Relaxed point defects in Ag6Si2O7 (C2/m)

Each is one defect in a periodic cell, named by the atoms that it adds and removes. Nearby atoms may have rearranged, and its site needn't be the most stable one. Unless it was free, the lattice is the bulk crystal's, which may come from another functional.

One O vacancy (Ag54O62Si18), relaxed in r2SCAN:
134
Lattice="12.828 0 0.1389 -9.8147 0 -10.3009 19.242 14.6728 0.2084" pbc="T T T"
O -3.347 4.627 -10.222
O -7.24 0.1 -9.463
O -0.866 4.91 -9.481
O 5.513 9.724 -9.481
O -4.948 1.393 -9.42
O 1.438 3.594 -9.357
O 1.379 6.298 -9.446
O 7.786 8.386 -9.381
O 7.758 11.1 -9.397
O 14.248 13.36 -9.242
Si -5.686 0.045 -8.87
Si 0.678 4.948 -8.855
Si 10.422 4.814 -8.76
Si 7.049 9.737 -8.843
Ag -2.615 1.385 -8.671
Ag 6.736 3.167 -8.671
Ag 6.654 6.606 -8.725
Ag 13.067 8.082 -8.703
Si 16.807 9.773 -8.749
Ag 13.077 11.579 -8.696
Ag 0.487 1.779 -8.633
Ag 3.645 6.245 -8.631
Ag 10.067 8.388 -8.62
Ag 10.002 11.173 -8.632
Ag 19.551 12.916 -8.589
Ag 16.553 13.302 -8.552
Si 23.276 14.574 -8.591
Ag 3.705 3.444 -8.543
O 3.525 1.222 -8.024
O 10.094 6.184 -7.96
O 3.732 8.459 -7.977
O -0.659 0.041 -7.859
O -2.497 3.538 -7.907
O 16.647 11.121 -7.866
O 11.947 9.83 -7.791
O 10.405 13.271 -7.767
O 5.549 4.868 -7.746
O -5.786 0.05 -7.238
O 0.572 5.009 -7.225
O 6.927 9.741 -7.215
Ag 8.45 6.337 -6.566
Ag 14.936 11.278 -6.58
Ag 8.589 3.366 -6.517
Ag 14.852 8.304 -6.523
Ag 21.434 13.131 -6.457
Ag -3.892 0.028 -6.395
Ag 5.351 1.718 -6.44
Ag 5.381 7.996 -6.369
Ag 2.426 4.859 -6.29
Ag 11.703 6.67 -6.311
Ag 8.792 9.824 -6.315
Ag -0.741 3.219 -6.216
Ag 18.255 11.481 -6.155
Si 5.717 4.819 -6.089
Si 12.098 9.855 -6.137
Ag 2.565 1.542 -6.009
Si 18.685 14.669 -5.994
Ag 11.956 13.168 -5.806
O 0.27 1.301 -5.672
O 6.587 3.49 -5.681
O 12.964 11.172 -5.695
O 6.477 6.189 -5.605
O 12.855 8.486 -5.64
O 19.464 13.289 -5.556
O -2.04 0.03 -5.511
O 10.636 9.947 -5.399
O 4.261 4.717 -5.333
O 11.651 4.996 -4.505
O 18.028 9.719 -4.491
O 5.325 0.371 -4.422
O 9.305 6.184 -4.281
O 15.732 11.048 -4.252
O 9.445 3.496 -4.185
O 15.751 8.367 -4.233
O 22.267 13.726 -4.15
Ag 3.726 2.873 -3.826
Si 10.19 4.9 -3.771
Ag 10.332 8.137 -3.825
Si 16.561 9.718 -3.768
Si 3.872 0.272 -3.682
Ag 16.778 12.957 -3.727
Ag 7.214 0.176 -3.593
Ag 10.78 1.789 -3.554
Ag 13.492 4.871 -3.581
Ag 16.869 6.528 -3.566
Ag 19.87 9.805 -3.576
Ag 23.15 11.671 -3.609
Ag 1.379 1.469 -3.522
Ag 7.393 3.3 -3.367
Ag 7.371 6.286 -3.32
Ag 13.761 8.254 -3.341
Ag 13.771 11.248 -3.344
Ag 20.31 13.203 -3.28
O 9.106 0.094 -2.75
O 15.361 4.796 -2.665
O 21.747 9.885 -2.685
O 5.555 3.483 -2.19
O 4.015 0.042 -2.058
O -0.387 1.231 -2.148
O 10.344 4.964 -2.117
O 12.017 8.461 -2.099
O 16.705 9.74 -2.113
O 18.512 13.27 -2.077
O 18.515 6.148 -1.875
O 24.866 11.152 -1.945
Ag 12.21 3.421 -1.274
Ag 12.287 6.276 -1.305
Ag 18.636 8.368 -1.273
Ag 18.642 11.147 -1.258
Ag 6.005 1.428 -1.234
Ag 9.287 3.19 -1.211
Si 5.461 4.766 -1.204
Ag 9.232 6.707 -1.224
Ag 15.626 8.002 -1.198
Si 11.859 9.801 -1.203
Ag 15.667 11.534 -1.223
Si 8.997 0.047 -1.123
Ag 2.823 1.768 -1.133
Si 21.63 9.845 -1.054
Ag 22.098 12.959 -1.06
Ag 25.201 13.304 -1.138
Si 18.469 14.567 -1.106
Si 15.23 4.849 -1.037
O 10.547 0.035 -0.528
O 8.273 1.382 -0.527
O 14.455 3.544 -0.451
O 14.542 6.235 -0.518
O 20.894 8.485 -0.531
O 20.926 11.198 -0.482
O 16.774 4.815 -0.404
O 23.169 9.81 -0.423
O 27.495 13.359 -0.393
O 12.846 9.791 0.092
O 19.44 14.335 0.183
